Relaxed crystal structures

Mn2FeNi (P4/mmm), relaxed in r2SCAN:
{"group": "P4/mmm", "cell": {"a": 3.651, "c": 3.616}, "sites": [["Fe", "1a", 0, 0, 0], ["Ni", "1c", 0.5, 0.5, 0], ["Mn", "2e", 0, 0.5, 0.5]]}

Ni2FeGe (P4/mmm), relaxed in r2SCAN:
{"group": "P4/mmm", "cell": {"a": 3.584, "c": 3.596}, "sites": [["Fe", "1a", 0, 0, 0], ["Ge", "1c", 0.5, 0.5, 0], ["Ni", "2e", 0, 0.5, 0.5]]}

FeNiCuGe (Pmmm), relaxed in r2SCAN:
{"group": "Pmmm", "cell": {"a": 3.672, "b": 3.579, "c": 3.617}, "sites": [["Fe", "1a", 0, 0, 0], ["Ge", "1f", 0.5, 0.5, 0], ["Cu", "1g", 0, 0.5, 0.5], ["Ni", "1d", 0.5, 0, 0.5]]}

FeNiSb2 (P-3m1), relaxed in r2SCAN:
{"group": "P-3m1", "cell": {"a": 4.051, "c": 5.099}, "sites": [["Fe", "1a", 0, 0, 0], ["Ni", "1b", 0, 0, 0.5], ["Sb", "2d", "1/3", "2/3", 0.2573]]}

Ni2FeSi (P4/mmm), relaxed in r2SCAN:
{"group": "P4/mmm", "cell": {"a": 3.496, "c": 3.536}, "sites": [["Fe", "1a", 0, 0, 0], ["Si", "1c", 0.5, 0.5, 0], ["Ni", "2e", 0, 0.5, 0.5]]}

FeNiPtGe (Pmmm), relaxed in r2SCAN:
{"group": "Pmmm", "cell": {"a": 3.736, "b": 3.692, "c": 3.78}, "sites": [["Fe", "1a", 0, 0, 0], ["Ge", "1f", 0.5, 0.5, 0], ["Pt", "1g", 0, 0.5, 0.5], ["Ni", "1d", 0.5, 0, 0.5]]}

Mn2FeNi (P4mm), relaxed in r2SCAN:
{"group": "P4mm", "cell": {"a": 2.734, "c": 6.821}, "sites": [["Mn", "1a", 0, 0, 0], ["Mn", "1b", 0.5, 0.5, 0.2782], ["Fe", "1a", 0, 0, 0.5324], ["Ni", "1b", 0.5, 0.5, 0.7553]]}

Mn2FeNi2 (I4/mmm), relaxed in r2SCAN:
{"group": "I4/mmm", "cell": {"a": 2.66, "c": 17.32}, "sites": [["Fe", "2a", 0, 0, 0], ["Ni", "4e", 0, 0, 0.4051], ["Mn", "4e", 0, 0, 0.1921]]}

Mn2FeCoNi (Cmmm), relaxed in r2SCAN:
{"group": "Cmmm", "cell": {"a": 4.067, "b": 14.965, "c": 4.066}, "sites": [["Fe", "2a", 0, 0, 0], ["Fe", "2c", 0.5, 0, 0.5], ["Ni", "4i", 0, 0.4073, 0], ["Co", "4j", 0, 0.093, 0.5], ["Mn", "4i", 0, 0.1934, 0], ["Mn", "4j", 0, 0.3044, 0.5]]}

Mn2FeNiCu (Cmmm), relaxed in r2SCAN:
{"group": "Cmmm", "cell": {"a": 3.73, "b": 17.873, "c": 3.745}, "sites": [["Fe", "2a", 0, 0, 0], ["Fe", "2c", 0.5, 0, 0.5], ["Ni", "4i", 0, 0.4037, 0], ["Cu", "4j", 0, 0.0961, 0.5], ["Mn", "4i", 0, 0.1938, 0], ["Mn", "4j", 0, 0.3052, 0.5]]}

Mn2FeCoNi (Cmcm), relaxed in r2SCAN:
{"group": "Cmcm", "cell": {"a": 4.059, "b": 15.024, "c": 4.063}, "sites": [["Fe", "4c", 0, 0.2504, 0.25], ["Ni", "4c", 0, 0.843, 0.25], ["Co", "4c", 0, 0.6581, 0.25], ["Mn", "4c", 0, 0.4452, 0.25], ["Mn", "4c", 0, 0.0566, 0.25]]}
